Relaxed surfaces of LaPtGe2 (Immm)

Miller indices refer to the conventional cell with roughly a = 4.5 Å, b = 16.9 Å, c = 8.9 Å. A slab's termination, or an adsorbate's site, needn't be the most stable one. Unless it was free, the lattice is the bulk crystal's, which may come from another functional.

A (150) slab (32 Ge, 16 La and 16 Pt atoms), relaxed in r2SCAN:
64
Lattice="8.8891 0 0 -4.4446 14.0134 0 0 0 25.0176" pbc="T T F"
Ge 4.444 4.189 8.295
La 0.001 10.132 8.295
Ge -1.321 7.348 8.429
Ge 1.321 7.348 8.429
La 4.444 7.372 8.37
Pt -2.199 12.522 8.387
Pt 2.199 12.523 8.388
Ge 0 13.519 8.44
Ge 0 4.124 8.631
Ge -3.203 10.333 8.639
Ge 3.205 10.334 8.641
Ge 4.445 13.463 8.559
La 2.292 1.794 8.678
La 6.597 1.794 8.678
Pt 2.237 5.126 9.154
Pt 6.652 5.126 9.154
Pt -2.242 8.882 10.497
Pt 2.242 8.882 10.496
Ge 0 0.661 10.811
Ge 4.444 0.67 10.789
Ge 1.33 3.752 11.103
Ge 7.56 3.751 11.103
Ge 3.125 6.644 11.121
Ge 5.763 6.644 11.121
La 0 6.554 11.162
Ge 4.445 9.9 11.243
La -2.171 12.229 11.229
La 2.171 12.23 11.229
La 4.445 3.804 11.311
Ge 0 9.687 11.437
Pt 2.164 1.477 11.891
Pt 6.725 1.477 11.89
Pt 2.281 5.3 13.127
Pt 6.609 5.301 13.127
Ge 0 11.104 13.581
La 0 2.973 13.707
La -2.171 8.561 13.789
La 2.171 8.562 13.789
Ge 4.445 10.891 13.775
Ge 1.319 0.134 13.897
Ge 7.57 0.134 13.897
La 4.445 0.223 13.855
Ge 3.114 3.026 13.915
Ge 5.774 3.026 13.915
Ge 0 6.107 14.229
Ge 4.444 6.116 14.206
Pt -2.242 11.909 14.521
Pt 2.242 11.909 14.521
Pt 2.208 1.652 15.864
Pt 6.681 1.652 15.863
La 2.153 4.984 16.34
La 6.736 4.983 16.34
Ge 4.445 2.653 16.387
Ge -3.205 10.457 16.377
Ge 3.203 10.458 16.379
Ge 4.444 7.327 16.459
Ge 0 7.272 16.578
Pt -2.199 8.268 16.63
Pt 2.199 8.269 16.631
Ge -1.321 13.443 16.588
Ge 1.321 13.442 16.588
La 4.445 13.419 16.647
Ge 0.001 2.588 16.723
La -0.001 10.659 16.722

A (130) slab (24 Ge, 12 La and 12 Pt atoms), relaxed in r2SCAN:
48
Lattice="8.8891 0 0 -4.4446 10.7357 0 0 0 25.4859" pbc="T T F"
Ge -1.301 7.009 7.934
Ge 1.301 7.009 7.934
La 4.445 7.007 7.945
Ge 4.445 3.837 8.441
Ge 0 3.828 8.736
Pt 2.237 4.874 9.075
Pt 6.652 4.874 9.075
La 2.299 1.469 9.377
La 6.59 1.469 9.377
Pt -2.225 8.801 9.619
Pt 2.225 8.801 9.619
Ge 0 9.89 9.675
Ge 4.445 9.89 9.791
La 0 6.721 10.74
Ge 3.127 6.742 10.667
Ge 5.762 6.742 10.667
Ge -1.33 3.959 11.27
Ge 1.33 3.959 11.27
La 4.445 4.038 11.499
Ge 0 0.834 11.702
Ge 4.445 0.834 11.695
Pt 2.165 1.913 12.551
Pt 6.724 1.913 12.551
La -2.206 9.319 12.743
La 2.206 9.319 12.743
Pt -2.28 5.989 12.935
Pt 2.28 5.989 12.935
Ge 0 7.068 13.791
Ge 4.445 7.068 13.784
La 0 3.864 13.987
Ge 3.114 3.943 14.215
Ge 5.775 3.943 14.215
La 4.445 1.182 14.746
Ge 1.318 1.16 14.819
Ge 7.571 1.16 14.819
Ge 4.445 8.748 15.695
Ge 0 8.748 15.811
Pt -2.225 9.837 15.867
Pt 2.225 9.837 15.867
La -2.146 6.433 16.109
La 2.146 6.433 16.109
Pt 2.207 3.028 16.411
Pt 6.682 3.028 16.411
Ge 4.445 4.074 16.75
Ge 0 4.065 17.045
La 0 0.896 17.54
Ge 3.143 0.893 17.552
Ge 5.746 0.893 17.552

A (010) slab (32 Ge, 16 La and 16 Pt atoms), relaxed in r2SCAN:
64
Lattice="8.8891 0 0 0 9.0067 0 0 0 32.3284" pbc="T T F"
La 2.347 6.755 8.148
La 6.542 6.755 8.148
Ge 4.445 4.756 9.043
Ge 4.445 8.754 9.043
Ge 0 4.982 9.243
Ge 0 8.528 9.243
Pt 2.218 4.517 10.344
Pt 6.671 4.517 10.344
Pt 2.218 8.993 10.344
Pt 6.671 8.993 10.344
Ge 1.336 2.252 11.004
La 4.445 2.252 10.986
Ge 7.553 2.252 11.004
Ge 1.337 6.755 11.165
Ge 7.553 6.755 11.165
La 4.445 6.755 11.417
La 0 0.025 12.75
La 0 4.478 12.75
Ge 3.113 0.062 12.898
Ge 5.777 0.062 12.898
Ge 3.113 4.441 12.898
Ge 5.777 4.441 12.898
Pt 2.244 2.252 13.671
Pt 6.645 2.252 13.671
Pt 2.266 6.755 13.67
Pt 6.623 6.755 13.67
Ge 0 2.252 14.933
Ge 4.445 2.252 14.919
Ge 0 6.755 14.937
Ge 4.445 6.755 14.939
La 2.154 4.511 16.164
La 6.735 4.511 16.164
La 2.154 8.999 16.164
La 6.735 8.999 16.164
Ge 0 2.252 17.396
Ge 4.445 2.252 17.409
Ge 0 6.755 17.391
Ge 4.445 6.755 17.389
Pt 2.244 2.252 18.657
Pt 6.645 2.252 18.657
Pt 2.266 6.755 18.658
Pt 6.623 6.755 18.658
Ge 3.113 0.062 19.43
Ge 5.777 0.062 19.43
Ge 3.113 4.441 19.43
Ge 5.777 4.441 19.43
La 0 0.025 19.578
La 0 4.478 19.578
La 4.445 6.755 20.912
Ge 1.337 6.755 21.163
Ge 7.553 6.755 21.163
Ge 1.336 2.252 21.325
La 4.445 2.252 21.342
Ge 7.553 2.252 21.325
Pt 2.218 4.517 21.984
Pt 6.671 4.517 21.984
Pt 2.218 8.993 21.984
Pt 6.671 8.993 21.984
Ge 0 4.982 23.086
Ge 0 8.528 23.086
Ge 4.445 4.756 23.286
Ge 4.445 8.754 23.286
La 2.347 6.755 24.18
La 6.542 6.755 24.18

A (031) slab (24 Ge, 12 La and 12 Pt atoms), relaxed in r2SCAN:
48
Lattice="4.5034 0 0 2.2517 15.7293 0 0 0 28.7315" pbc="T T F"
La 4.503 2.373 7.934
Ge 2.252 0.211 8.38
Pt 2.252 4.93 8.448
Ge 2.253 7.453 8.407
Ge 2.252 12.593 8.49
La 4.503 10.199 8.641
Pt 2.251 15.037 8.981
Ge 4.503 5.256 9.243
Ge 2.252 2.764 9.897
Ge 4.503 7.582 10.593
Pt 2.251 8.792 10.571
Ge 2.252 11.371 10.683
La 4.503 13.749 10.833
Ge 4.503 0.691 11
Pt 4.503 3.19 11.036
La 2.252 5.594 11.453
La 4.503 10.121 12.527
Pt 2.252 12.532 12.993
Ge 2.251 15.044 13.061
La 2.252 1.96 13.228
Ge 2.252 8.121 13.236
Ge 4.504 4.416 13.301
Pt 4.503 6.992 13.478
Ge 4.503 12.835 14.107
Ge 2.252 10.43 14.625
Pt 4.503 0.543 15.253
Ge 4.503 3.119 15.431
La 2.252 5.575 15.504
Ge 4.503 15.143 15.495
Ge 4.504 8.221 15.671
Pt 4.503 10.732 15.739
La 2.252 13.144 16.204
La 2.252 1.941 17.279
Pt 4.503 4.345 17.696
Ge 4.503 6.844 17.731
La 2.252 9.516 17.899
Ge 4.503 11.894 18.049
Ge 2.252 15.683 18.138
Pt 4.504 14.473 18.16
Ge 2.252 4.772 18.834
Ge 4.503 2.279 19.489
Pt 4.504 8.228 19.751
La 2.252 13.066 20.09
Ge 4.503 10.672 20.241
Ge 2.251 0.082 20.324
Pt 2.252 2.605 20.284
Ge 2.252 7.325 20.351
La 4.504 5.162 20.798
